Relaxed structures from a DFT study of Ti at the Σ7 (0001) twist grain boundary in hcp Ru

They can include metastable forms and reference structures, such as a clean host or a free molecule. Learned potentials proposed many of the starting structures, and made any amorphous part.

A periodic cell (Ru251Ti), relaxed in r2SCAN with the first 42 atoms held:
252
Lattice="12.3917 0 0 -6.1959 10.7316 0 0 0 25.8435" pbc="T T T"
Ru 8.261 0 1.094
Ru 2.065 3.577 1.094
Ru -4.131 7.154 1.094
Ru 5.596 0.525 1.155
Ru 2.943 1.006 1.155
Ru 0.365 1.547 1.186
Ru 10.049 2.046 1.155
Ru 7.354 2.487 1.186
Ru 4.674 3.119 1.186
Ru -0.6 4.102 1.155
Ru 9.139 4.584 1.155
Ru 6.561 5.124 1.186
Ru 3.853 5.623 1.155
Ru 1.158 6.065 1.186
Ru -1.523 6.697 1.186
Ru 5.596 7.679 1.155
Ru 2.943 8.161 1.155
Ru 0.365 8.702 1.186
Ru -2.343 9.2 1.155
Ru -5.039 9.642 1.186
Ru 4.674 10.274 1.186
Ru 4.131 0 24.749
Ru 6.796 0.525 24.688
Ru 9.449 1.006 24.688
Ru -0.365 1.547 24.658
Ru 2.343 2.046 24.688
Ru 5.038 2.487 24.658
Ru 7.718 3.119 24.658
Ru -2.065 3.577 24.749
Ru 0.6 4.102 24.688
Ru 3.253 4.584 24.688
Ru 5.831 5.124 24.658
Ru 8.539 5.623 24.688
Ru -1.158 6.065 24.658
Ru 1.522 6.697 24.658
Ru 4.131 7.154 24.749
Ru 6.796 7.679 24.688
Ru -2.943 8.161 24.688
Ru -0.365 8.702 24.658
Ru 2.343 9.2 24.688
Ru 5.038 9.642 24.658
Ru -4.674 10.274 24.658
Ru 4.129 0.001 3.299
Ru 1.485 0.496 3.254
Ru 11.221 1.041 3.255
Ru 8.563 1.528 3.256
Ru 5.881 2.044 3.255
Ru 3.235 2.551 3.256
Ru 0.59 3.076 3.255
Ru -2.066 3.578 3.307
Ru 7.681 4.071 3.254
Ru 5.024 4.617 3.254
Ru 2.367 5.104 3.255
Ru -0.317 5.621 3.254
Ru -2.96 6.129 3.255
Ru 6.786 6.654 3.255
Ru 4.13 7.155 3.297
Ru 1.485 7.649 3.254
Ru -1.172 8.194 3.255
Ru -3.829 8.682 3.256
Ru 5.88 9.198 3.254
Ru 3.235 9.706 3.254
Ru 0.59 10.231 3.256
Ru 8.259 -0.001 5.362
Ru 5.604 0.509 5.38
Ru 2.953 1.022 5.38
Ru 0.301 1.534 5.397
Ru 10.03 2.045 5.381
Ru 7.373 2.549 5.397
Ru 4.716 3.072 5.391
Ru 2.066 3.577 5.362
Ru -0.591 4.087 5.381
Ru 9.147 4.6 5.381
Ru 6.496 5.111 5.389
Ru 3.833 5.623 5.377
Ru 1.177 6.128 5.389
Ru -1.48 6.648 5.397
Ru -4.132 7.156 5.362
Ru 5.605 7.663 5.378
Ru 2.952 8.177 5.378
Ru 0.301 8.688 5.391
Ru -2.362 9.201 5.38
Ru -5.019 9.704 5.391
Ru 4.717 10.226 5.389
Ru 1.475 0.506 7.533
Ru 11.218 1.028 7.522
Ru 8.552 1.533 7.532
Ru 5.893 2.045 7.532
Ru 3.242 2.554 7.541
Ru 0.588 3.065 7.532
Ru 7.669 4.079 7.522
Ru 5.015 4.605 7.528
Ru 2.359 5.109 7.537
Ru -0.307 5.626 7.521
Ru -2.952 6.134 7.532
Ru 6.784 6.646 7.537
Ru 1.477 7.662 7.528
Ru -1.18 8.181 7.533
Ru -3.837 8.688 7.541
Ru 5.892 9.197 7.527
Ru 3.241 9.71 7.537
Ru 0.587 10.222 7.541
Ru 4.128 0 7.559
Ru 10.324 3.578 7.572
Ru 4.128 7.154 7.553
Ru 8.26 0.002 9.618
Ru 2.061 3.577 9.618
Ru 8.26 7.153 9.618
Ru 5.6 0.503 9.665
Ru 2.957 1.023 9.665
Ru 0.307 1.537 9.678
Ru 10.022 2.047 9.66
Ru 7.37 2.54 9.677
Ru 4.708 3.084 9.664
Ru -0.591 4.081 9.661
Ru 9.15 4.604 9.661
Ru 6.507 5.113 9.661
Ru 3.824 5.627 9.66
Ru 1.171 6.115 9.661
Ru -1.488 6.654 9.677
Ru 5.603 7.655 9.661
Ru 2.958 8.181 9.66
Ru 0.314 8.687 9.664
Ru -2.368 9.206 9.664
Ru -5.029 9.691 9.664
Ru 4.707 10.235 9.661
Ru 1.524 0.447 11.736
Ru 5.816 2.032 11.737
Ru 5.035 4.67 11.731
Ru 1.522 7.611 11.73
Ru -1.154 8.254 11.736
Ru 5.825 9.184 11.732
Ru 4.128 0 11.833
Ru 11.248 1.072 11.753
Ru 8.512 1.521 11.775
Ru 3.249 2.57 11.762
Ru 0.619 3.038 11.775
Ru 7.69 4.03 11.752
Ru 2.342 5.107 11.763
Ru -0.36 5.632 11.754
Ru -2.944 6.174 11.774
Ru 6.794 6.632 11.762
Ru 4.128 7.155 11.824
Ru -3.854 8.686 11.763
Ru 3.247 9.724 11.762
Ru 0.597 10.208 11.762
Ti 10.324 3.577 11.858
Ru 2.069 3.579 14.017
Ru -4.131 7.155 14.016
Ru 2.068 10.729 14.016
Ru 10.87 0.46 14.122
Ru 1.156 1.096 14.102
Ru 3.852 1.532 14.078
Ru 6.572 2.028 14.102
Ru 9.135 2.558 14.094
Ru -0.586 3.05 14.094
Ru 4.683 4.037 14.109
Ru 7.36 4.667 14.122
Ru -2.346 5.12 14.094
Ru 0.367 5.601 14.121
Ru 2.943 6.147 14.074
Ru 5.599 6.626 14.075
Ru -1.524 7.604 14.103
Ru 1.159 8.236 14.109
Ru 3.857 8.687 14.074
Ru 6.558 9.187 14.108
Ru -3.249 9.72 14.078
Ru -0.595 10.208 14.079
Ru 4.133 0 16.218
Ru 6.791 0.502 16.179
Ru 9.436 1.021 16.192
Ru -0.311 1.529 16.188
Ru 2.37 2.05 16.179
Ru 5.028 2.537 16.177
Ru 7.68 3.084 16.187
Ru -2.063 3.577 16.211
Ru 0.598 4.081 16.192
Ru 3.242 4.602 16.18
Ru 5.883 5.113 16.178
Ru 8.563 5.629 16.192
Ru -1.165 6.118 16.187
Ru 1.491 6.659 16.177
Ru 4.133 7.154 16.218
Ru 6.789 7.657 16.18
Ru -2.956 8.179 16.179
Ru -0.312 8.688 16.177
Ru 2.369 9.203 16.18
Ru 5.026 9.69 16.177
Ru -4.707 10.236 16.177
Ru 10.914 0.505 18.313
Ru 1.18 1.026 18.317
Ru 3.836 1.53 18.304
Ru 6.497 2.042 18.317
Ru 9.151 2.555 18.305
Ru -0.591 3.067 18.306
Ru 2.07 3.576 18.291
Ru 4.718 4.082 18.315
Ru 7.374 4.604 18.313
Ru -2.36 5.106 18.305
Ru 0.303 5.62 18.313
Ru 2.956 6.131 18.304
Ru 5.606 6.646 18.305
Ru -4.13 7.158 18.291
Ru -1.477 7.661 18.317
Ru 1.178 8.181 18.315
Ru 3.834 8.683 18.304
Ru 6.499 9.197 18.315
Ru -3.241 9.709 18.303
Ru -0.591 10.221 18.304
Ru 2.064 10.728 18.291
Ru 4.132 0 20.48
Ru 6.787 0.509 20.464
Ru 9.441 1.022 20.465
Ru -0.301 1.532 20.454
Ru 2.364 2.045 20.464
Ru 5.02 2.55 20.454
Ru 7.676 3.072 20.454
Ru -2.064 3.577 20.478
Ru 0.592 4.087 20.465
Ru 3.244 4.6 20.465
Ru 5.896 5.11 20.452
Ru 8.559 5.623 20.465
Ru -1.175 6.127 20.454
Ru 1.48 6.649 20.452
Ru 4.132 7.154 20.482
Ru 6.788 7.663 20.465
Ru -2.951 8.178 20.464
Ru -0.3 8.688 20.454
Ru 2.363 9.2 20.465
Ru 5.02 9.704 20.452
Ru -4.716 10.226 20.454
Ru 8.261 0 22.547
Ru 2.065 3.576 22.547
Ru -4.13 7.154 22.547
Ru 10.906 0.494 22.59
Ru 1.171 1.039 22.59
Ru 3.827 1.526 22.589
Ru 6.51 2.042 22.589
Ru 9.155 2.551 22.589
Ru -0.592 3.075 22.589
Ru 4.71 4.071 22.59
Ru 7.366 4.616 22.59
Ru -2.368 5.103 22.589
Ru 0.315 5.62 22.59
Ru 2.959 6.128 22.589
Ru 5.604 6.653 22.589
Ru -1.486 7.648 22.589
Ru 1.171 8.193 22.59
Ru 3.827 8.68 22.589
Ru 6.51 9.197 22.59
Ru -3.237 9.705 22.589
Ru -0.592 10.23 22.588

A periodic cell (Ru251Ti), relaxed in r2SCAN with the first 42 atoms held:
252
Lattice="12.3917 0 0 -6.1959 10.7316 0 0 0 25.8435" pbc="T T T"
Ru 8.261 0 1.094
Ru 2.065 3.577 1.094
Ru -4.131 7.154 1.094
Ru 5.596 0.525 1.155
Ru 2.943 1.006 1.155
Ru 0.365 1.547 1.186
Ru 10.049 2.046 1.155
Ru 7.354 2.487 1.186
Ru 4.674 3.119 1.186
Ru -0.6 4.102 1.155
Ru 9.139 4.584 1.155
Ru 6.561 5.124 1.186
Ru 3.853 5.623 1.155
Ru 1.158 6.065 1.186
Ru -1.523 6.697 1.186
Ru 5.596 7.679 1.155
Ru 2.943 8.161 1.155
Ru 0.365 8.702 1.186
Ru -2.343 9.2 1.155
Ru -5.039 9.642 1.186
Ru 4.674 10.274 1.186
Ru 4.131 0 24.749
Ru 6.796 0.525 24.688
Ru 9.449 1.006 24.688
Ru -0.365 1.547 24.658
Ru 2.343 2.046 24.688
Ru 5.038 2.487 24.658
Ru 7.718 3.119 24.658
Ru -2.065 3.577 24.749
Ru 0.6 4.102 24.688
Ru 3.253 4.584 24.688
Ru 5.831 5.124 24.658
Ru 8.539 5.623 24.688
Ru -1.158 6.065 24.658
Ru 1.522 6.697 24.658
Ru 4.131 7.154 24.749
Ru 6.796 7.679 24.688
Ru -2.943 8.161 24.688
Ru -0.365 8.702 24.658
Ru 2.343 9.2 24.688
Ru 5.038 9.642 24.658
Ru -4.674 10.274 24.658
Ru 4.131 0.001 3.298
Ru 1.486 0.495 3.254
Ru 11.222 1.039 3.253
Ru 8.565 1.529 3.261
Ru 5.88 2.044 3.251
Ru 3.236 2.552 3.254
Ru 0.593 3.076 3.253
Ru -2.068 3.58 3.301
Ru 7.684 4.072 3.258
Ru 5.024 4.618 3.252
Ru 2.368 5.105 3.255
Ru -0.316 5.622 3.259
Ru -2.961 6.127 3.259
Ru 6.788 6.653 3.259
Ru 4.13 7.156 3.299
Ru 1.487 7.65 3.254
Ru -1.17 8.196 3.252
Ru -3.828 8.684 3.254
Ru 5.881 9.199 3.254
Ru 3.236 9.706 3.256
Ru 0.592 10.231 3.255
Ru 8.263 0.002 5.365
Ru 5.606 0.509 5.378
Ru 2.954 1.025 5.379
Ru 0.304 1.534 5.391
Ru 10.029 2.042 5.374
Ru 7.374 2.543 5.383
Ru 4.719 3.073 5.389
Ru 2.069 3.579 5.362
Ru -0.584 4.091 5.372
Ru 9.151 4.601 5.406
Ru 6.496 5.116 5.384
Ru 3.834 5.625 5.38
Ru 1.178 6.127 5.393
Ru -1.472 6.653 5.382
Ru 8.257 7.158 5.359
Ru 5.608 7.665 5.382
Ru 2.955 8.178 5.381
Ru 0.304 8.691 5.391
Ru -2.36 9.202 5.379
Ru -5.018 9.706 5.391
Ru 4.719 10.226 5.391
Ru 1.479 0.51 7.529
Ru 11.216 1.029 7.527
Ru 8.561 1.538 7.545
Ru 5.893 2.047 7.528
Ru 3.247 2.558 7.541
Ru 0.592 3.07 7.54
Ru -2.061 3.575 7.529
Ru 7.67 4.082 7.513
Ru 5.018 4.608 7.53
Ru 2.362 5.11 7.54
Ru -0.307 5.622 7.534
Ru -2.952 6.14 7.522
Ru 6.791 6.644 7.547
Ru 1.48 7.663 7.529
Ru -1.175 8.188 7.528
Ru -3.832 8.691 7.542
Ru 5.896 9.2 7.531
Ru 3.243 9.71 7.54
Ru 0.592 10.228 7.541
Ru 4.13 0 7.557
Ru 4.131 7.158 7.558
Ru 8.262 0 9.623
Ru 2.067 3.578 9.623
Ru 8.254 7.163 9.629
Ru 5.603 0.506 9.666
Ru 2.962 1.03 9.664
Ru 0.316 1.535 9.664
Ru 10.022 2.044 9.665
Ru 7.364 2.526 9.673
Ru 4.71 3.087 9.668
Ru -0.581 4.089 9.667
Ti 9.156 4.622 9.7
Ru 6.507 5.117 9.667
Ru 3.829 5.631 9.664
Ru 1.175 6.118 9.665
Ru -1.469 6.67 9.668
Ru 5.606 7.661 9.666
Ru 2.962 8.184 9.665
Ru 0.318 8.694 9.668
Ru -2.365 9.211 9.667
Ru -5.022 9.7 9.668
Ru 4.711 10.24 9.668
Ru 1.52 0.471 11.736
Ru 11.24 1.089 11.733
Ru 5.825 2.033 11.741
Ru 5.036 4.674 11.736
Ru -0.366 5.615 11.735
Ru 1.526 7.617 11.738
Ru -1.15 8.259 11.735
Ru 5.835 9.188 11.738
Ru 4.13 0.002 11.831
Ru 8.547 1.539 11.766
Ru 3.258 2.577 11.77
Ru 0.598 3.054 11.765
Ru 7.729 4.031 11.753
Ru 2.343 5.112 11.767
Ru -2.935 6.188 11.807
Ru 6.805 6.624 11.762
Ru 4.13 7.158 11.829
Ru -3.855 8.693 11.769
Ru 3.256 9.725 11.77
Ru 0.601 10.217 11.769
Ru -2.038 3.563 11.87
Ru 2.068 3.575 14.02
Ru -4.135 7.162 14.033
Ru 2.066 10.726 14.018
Ru 10.867 0.454 14.109
Ru 1.158 1.08 14.113
Ru 3.851 1.529 14.079
Ru 6.561 2.027 14.111
Ru 9.131 2.567 14.087
Ru -0.601 3.046 14.08
Ru 4.675 4.029 14.109
Ru 7.355 4.668 14.122
Ru -2.342 5.1 14.075
Ru 0.365 5.602 14.109
Ru 2.943 6.144 14.079
Ru 5.593 6.622 14.077
Ru -1.526 7.601 14.106
Ru 1.155 8.239 14.108
Ru 3.851 8.684 14.08
Ru 6.559 9.182 14.109
Ru -3.252 9.722 14.083
Ru -0.602 10.202 14.08
Ru 6.786 0.497 16.181
Ru 9.431 1.023 16.181
Ru -0.315 1.529 16.181
Ru 2.368 2.047 16.18
Ru 5.024 2.535 16.178
Ru 7.679 3.081 16.183
Ru 10.326 3.572 16.23
Ru 0.589 4.073 16.178
Ru 3.236 4.6 16.179
Ru 5.878 5.109 16.183
Ru 8.564 5.625 16.18
Ru -1.173 6.109 16.177
Ru 1.484 6.656 16.177
Ru 4.13 7.152 16.221
Ru 6.785 7.652 16.18
Ru -2.958 8.178 16.181
Ru -0.316 8.684 16.179
Ru 2.367 9.201 16.179
Ru 5.024 9.691 16.179
Ru -4.711 10.233 16.181
Ru -2.065 10.729 16.221
Ru 10.911 0.502 18.318
Ru 1.176 1.025 18.316
Ru 3.832 1.528 18.304
Ru 6.495 2.04 18.316
Ru 9.146 2.55 18.306
Ru -0.592 3.064 18.306
Ru 2.064 3.574 18.287
Ru 4.715 4.079 18.316
Ru 7.37 4.602 18.318
Ru -2.363 5.106 18.306
Ru 0.3 5.617 18.317
Ru 2.951 6.129 18.303
Ru 5.602 6.643 18.307
Ru 8.26 7.152 18.288
Ru -1.48 7.656 18.316
Ru 1.175 8.179 18.315
Ru 3.832 8.683 18.304
Ru 6.495 9.195 18.315
Ru -3.244 9.705 18.304
Ru -0.592 10.219 18.304
Ru 2.063 10.728 18.288
Ru 6.786 0.507 20.464
Ru 9.438 1.021 20.464
Ru -0.302 1.531 20.453
Ru 2.361 2.045 20.464
Ru 5.018 2.548 20.453
Ru 7.674 3.07 20.453
Ru 10.326 3.575 20.482
Ru 0.591 4.084 20.463
Ru 3.242 4.598 20.464
Ru 5.893 5.109 20.454
Ru 8.557 5.622 20.463
Ru -1.178 6.125 20.452
Ru 1.478 6.647 20.453
Ru 4.129 7.153 20.481
Ru 6.786 7.662 20.464
Ru -2.954 8.175 20.465
Ru -0.302 8.686 20.453
Ru 2.361 9.198 20.464
Ru 5.018 9.702 20.454
Ru -4.718 10.224 20.454
Ru -2.066 10.73 20.481
Ru 2.064 3.576 22.547
Ru 8.26 7.152 22.546
Ru 2.064 10.73 22.547
Ru 10.905 0.493 22.59
Ru 1.17 1.038 22.59
Ru 3.826 1.525 22.588
Ru 6.509 2.042 22.59
Ru 9.154 2.55 22.588
Ru -0.593 3.075 22.588
Ru 4.709 4.07 22.59
Ru 7.366 4.615 22.59
Ru -2.369 5.103 22.588
Ru 0.313 5.619 22.59
Ru 2.958 6.127 22.588
Ru 5.603 6.652 22.588
Ru -1.487 7.647 22.59
Ru 1.17 8.192 22.59
Ru 3.826 8.68 22.588
Ru 6.509 9.196 22.59
Ru -3.238 9.704 22.589
Ru -0.593 10.229 22.588

A periodic cell (Ru251Ti), relaxed in r2SCAN with the first 42 atoms held:
252
Lattice="12.3917 0 0 -6.1959 10.7316 0 0 0 25.8435" pbc="T T T"
Ru 8.261 0 1.094
Ru 2.065 3.577 1.094
Ru -4.131 7.154 1.094
Ru 5.596 0.525 1.155
Ru 2.943 1.006 1.155
Ru 0.365 1.547 1.186
Ru 10.049 2.046 1.155
Ru 7.354 2.487 1.186
Ru 4.674 3.119 1.186
Ru -0.6 4.102 1.155
Ru 9.139 4.584 1.155
Ru 6.561 5.124 1.186
Ru 3.853 5.623 1.155
Ru 1.158 6.065 1.186
Ru -1.523 6.697 1.186
Ru 5.596 7.679 1.155
Ru 2.943 8.161 1.155
Ru 0.365 8.702 1.186
Ru -2.343 9.2 1.155
Ru -5.039 9.642 1.186
Ru 4.674 10.274 1.186
Ru 4.131 0 24.749
Ru 6.796 0.525 24.688
Ru 9.449 1.006 24.688
Ru -0.365 1.547 24.658
Ru 2.343 2.046 24.688
Ru 5.038 2.487 24.658
Ru 7.718 3.119 24.658
Ru -2.065 3.577 24.749
Ru 0.6 4.102 24.688
Ru 3.253 4.584 24.688
Ru 5.831 5.124 24.658
Ru 8.539 5.623 24.688
Ru -1.158 6.065 24.658
Ru 1.522 6.697 24.658
Ru 4.131 7.154 24.749
Ru 6.796 7.679 24.688
Ru -2.943 8.161 24.688
Ru -0.365 8.702 24.658
Ru 2.343 9.2 24.688
Ru 5.038 9.642 24.658
Ru -4.674 10.274 24.658
Ru 4.131 0.004 3.302
Ru 1.485 0.496 3.253
Ru 11.22 1.043 3.254
Ru 8.565 1.53 3.254
Ru 5.879 2.049 3.257
Ru 3.237 2.555 3.259
Ru 0.59 3.079 3.254
Ru -2.065 3.581 3.298
Ru 7.68 4.074 3.257
Ru 5.024 4.617 3.258
Ru 2.369 5.106 3.259
Ru -0.316 5.624 3.255
Ru -2.96 6.132 3.256
Ru 6.787 6.658 3.253
Ru 4.13 7.159 3.296
Ru 1.485 7.652 3.254
Ru -1.172 8.196 3.255
Ru -3.828 8.684 3.256
Ru 5.881 9.201 3.254
Ru 3.235 9.709 3.255
Ru 0.591 10.232 3.254
Ru 8.262 0.004 5.362
Ru 5.604 0.51 5.374
Ru 2.954 1.024 5.375
Ru 0.302 1.539 5.391
Ru 10.032 2.052 5.38
Ru 7.377 2.56 5.385
Ru 4.716 3.077 5.415
Ru 2.064 3.587 5.36
Ru -0.592 4.092 5.38
Ru 9.148 4.604 5.381
Ru 6.505 5.117 5.386
Ru 3.829 5.63 5.373
Ru 1.178 6.131 5.393
Ru -1.479 6.655 5.392
Ru -4.13 7.161 5.363
Ru 5.606 7.669 5.378
Ru 2.953 8.184 5.379
Ru 0.303 8.692 5.392
Ru -2.362 9.206 5.381
Ru -5.019 9.707 5.391
Ru 4.717 10.232 5.39
Ru 1.475 0.516 7.529
Ru 11.216 1.037 7.529
Ru 8.556 1.539 7.542
Ru 5.899 2.046 7.508
Ru 3.237 2.559 7.524
Ru 0.587 3.078 7.541
Ru 7.668 4.089 7.535
Ru 5.016 4.619 7.515
Ru 2.366 5.114 7.547
Ru -0.304 5.631 7.529
Ru -2.953 6.141 7.54
Ru 6.787 6.657 7.541
Ru 1.479 7.667 7.53
Ru -1.178 8.19 7.53
Ru -3.835 8.697 7.541
Ru 5.892 9.205 7.528
Ru 3.24 9.721 7.54
Ru 0.588 10.231 7.543
Ru 4.132 0.014 7.562
Ru -2.068 3.585 7.558
Ru 4.13 7.164 7.558
Ru 8.26 0.008 9.624
Ru 2.057 3.594 9.629
Ru -4.127 7.168 9.621
Ru 5.604 0.504 9.678
Ru 2.958 1.023 9.664
Ru 0.309 1.547 9.669
Ru 10.023 2.059 9.665
Ru 7.372 2.556 9.671
Ti 4.721 3.107 9.697
Ru -0.593 4.094 9.666
Ru 9.159 4.615 9.664
Ru 6.526 5.13 9.675
Ru 3.816 5.646 9.675
Ru 1.171 6.129 9.666
Ru -1.486 6.671 9.667
Ru 5.605 7.671 9.666
Ru 2.962 8.197 9.664
Ru 0.314 8.699 9.668
Ru -2.369 9.214 9.665
Ru -5.028 9.707 9.666
Ru 4.709 10.251 9.666
Ru 1.516 0.472 11.736
Ru 11.229 1.106 11.74
Ru 7.713 4.048 11.732
Ru -0.364 5.625 11.74
Ru 1.523 7.63 11.734
Ru -1.159 8.256 11.738
Ru 5.829 9.202 11.738
Ru 4.125 0.02 11.828
Ru 8.539 1.54 11.764
Ru 5.8 2.064 11.768
Ru 3.235 2.572 11.787
Ru 0.589 3.072 11.765
Ru -2.066 3.589 11.829
Ru 5.058 4.741 11.783
Ru 2.341 5.113 11.763
Ru -2.939 6.164 11.771
Ru 6.805 6.658 11.762
Ru 4.131 7.18 11.828
Ru -3.853 8.704 11.767
Ru 3.252 9.746 11.771
Ru 0.602 10.212 11.77
Ru 2.06 3.563 14.026
Ru -4.124 7.145 14.019
Ru 2.065 10.725 14.017
Ru 10.871 0.443 14.108
Ru 1.158 1.073 14.113
Ru 3.858 1.509 14.096
Ru 6.582 2.011 14.114
Ru 9.141 2.56 14.082
Ru -0.604 3.036 14.08
Ru 4.654 3.99 14.098
Ru 7.352 4.647 14.109
Ru -2.347 5.099 14.077
Ru 0.366 5.592 14.112
Ru 2.945 6.134 14.081
Ru 5.591 6.615 14.073
Ru -1.52 7.599 14.11
Ru 1.158 8.226 14.112
Ru 3.852 8.675 14.079
Ru 6.561 9.168 14.108
Ru -3.251 9.708 14.082
Ru -0.603 10.191 14.083
Ru 6.787 0.484 16.184
Ru 9.433 1.014 16.179
Ru -0.314 1.522 16.18
Ru 2.368 2.04 16.182
Ru 5.028 2.526 16.186
Ru 7.681 3.071 16.176
Ru 10.328 3.567 16.222
Ru 0.589 4.067 16.184
Ru 3.24 4.59 16.176
Ru 5.879 5.096 16.173
Ru 8.563 5.616 16.179
Ru -1.171 6.104 16.179
Ru 1.487 6.647 16.18
Ru 4.132 7.142 16.218
Ru 6.787 7.642 16.178
Ru -2.959 8.168 16.18
Ru -0.312 8.676 16.182
Ru 2.369 9.194 16.18
Ru 5.026 9.681 16.178
Ru -4.71 10.224 16.178
Ru -2.064 10.718 16.226
Ru 10.913 0.496 18.316
Ru 1.177 1.017 18.315
Ru 3.834 1.521 18.306
Ru 6.498 2.033 18.317
Ru 9.149 2.545 18.304
Ru -0.592 3.059 18.305
Ru 2.065 3.569 18.288
Ru 4.717 4.073 18.316
Ru 7.372 4.596 18.315
Ru -2.363 5.099 18.304
Ru 0.301 5.611 18.317
Ru 2.953 6.122 18.305
Ru 5.604 6.635 18.303
Ru 8.26 7.145 18.287
Ru -1.479 7.65 18.316
Ru 1.177 8.172 18.317
Ru 3.834 8.675 18.303
Ru 6.497 9.188 18.314
Ru -3.243 9.699 18.305
Ru -0.591 10.212 18.309
Ru 2.066 10.722 18.288
Ru 6.788 0.503 20.464
Ru 9.439 1.017 20.464
Ru -0.302 1.527 20.453
Ru 2.362 2.04 20.463
Ru 5.019 2.544 20.454
Ru 7.676 3.066 20.45
Ru 10.326 3.572 20.481
Ru 0.591 4.08 20.464
Ru 3.243 4.594 20.464
Ru 5.894 5.104 20.453
Ru 8.558 5.618 20.464
Ru -1.178 6.121 20.453
Ru 1.479 6.643 20.453
Ru 4.131 7.148 20.48
Ru 6.787 7.658 20.463
Ru -2.953 8.171 20.464
Ru -0.301 8.681 20.454
Ru 2.363 9.194 20.464
Ru 5.019 9.698 20.453
Ru -4.717 10.22 20.454
Ru -2.065 10.725 20.481
Ru 2.064 3.574 22.546
Ru 8.261 7.151 22.546
Ru 2.065 10.728 22.546
Ru 10.906 0.491 22.59
Ru 1.17 1.036 22.59
Ru 3.827 1.523 22.588
Ru 6.51 2.04 22.59
Ru 9.154 2.548 22.588
Ru -0.592 3.073 22.588
Ru 4.71 4.069 22.589
Ru 7.366 4.613 22.59
Ru -2.369 5.101 22.588
Ru 0.314 5.617 22.589
Ru 2.959 6.125 22.588
Ru 5.604 6.65 22.587
Ru -1.486 7.646 22.59
Ru 1.17 8.19 22.59
Ru 3.827 8.677 22.588
Ru 6.51 9.194 22.59
Ru -3.237 9.702 22.589
Ru -0.592 10.227 22.588
